Relaxed structures from a DFT study of the gas-phase ligand exchange Ir(acac)(CO)2 + SiH3N(CH3)2 → Ir(N(CH3)2)(CO)2 + SiH3OC(CH3)(CHC(CH3)(O)); acac: acetylacetonate

They can include metastable forms and fragments. Learned potentials proposed many of the starting structures.

The products' complex (9 C, 16 H, 1 Ir, 1 N, 4 O and 1 Si atoms, singlet), relaxed in ωB97X-D3(BJ):
32
pbc="F F F"
Ir 1.216 0.186 1.83
C 0.258 -2.379 -0.036
H 0.023 -3.234 -0.683
H -0.493 -2.269 0.764
H 1.227 -2.519 0.467
C 0.278 -1.084 -0.787
O 0.709 -0.045 -0.235
C -0.242 -1.025 -2.126
H -0.615 -1.951 -2.563
C -0.418 0.125 -2.85
C -1.142 0.126 -4.163
H -1.484 -0.877 -4.447
H -2.007 0.803 -4.091
H -0.478 0.528 -4.945
O -0.027 1.336 -2.487
C 3.036 0.328 1.388
O 4.146 0.433 1.107
C 1.582 0.506 3.587
O 1.803 0.705 4.697
C -1.665 0.858 1.468
H -1.837 1.768 2.083
H -2.661 0.401 1.29
H -1.274 1.19 0.495
N -0.767 -0.093 2.099
C -1.299 -0.505 3.383
H -2.307 -0.951 3.264
H -0.655 -1.269 3.846
H -1.406 0.334 4.105
Si 1.341 1.963 -1.712
H 1.65 3.117 -2.596
H 1.035 2.479 -0.367
H 2.474 1.017 -1.784

An intermediate (9 C, 16 H, 1 Ir, 1 N, 4 O and 1 Si atoms, singlet), relaxed in ωB97X-D3(BJ):
32
pbc="F F F"
Ir 0.018 1.356 1.637
C 1.692 -2.821 -2.915
H 2.203 -3.692 -2.486
H 2.379 -2.287 -3.59
H 0.834 -3.153 -3.521
C 1.203 -1.854 -1.867
O 0.625 -0.824 -2.313
C 1.418 -2.167 -0.495
H 1.812 -3.159 -0.277
C 1.248 -1.304 0.582
C 1.508 -1.785 1.982
H 2.343 -1.217 2.421
H 0.616 -1.603 2.601
H 1.756 -2.854 2.007
O 0.901 -0.071 0.416
C -0.904 2.625 2.588
O -1.502 3.402 3.183
C 1.281 1.25 3.007
O 2.059 1.216 3.848
C -1.457 2.851 -0.508
H -0.466 3.239 -0.775
H -1.912 3.518 0.242
H -2.091 2.86 -1.412
N -1.332 1.475 0.005
C -2.668 0.968 0.36
H -3.31 0.935 -0.538
H -2.588 -0.049 0.764
H -3.151 1.613 1.112
Si -0.51 0.367 -1.342
H -1.468 0.639 -2.465
H -1.091 -0.862 -0.711
H 0.557 1.389 -1.538
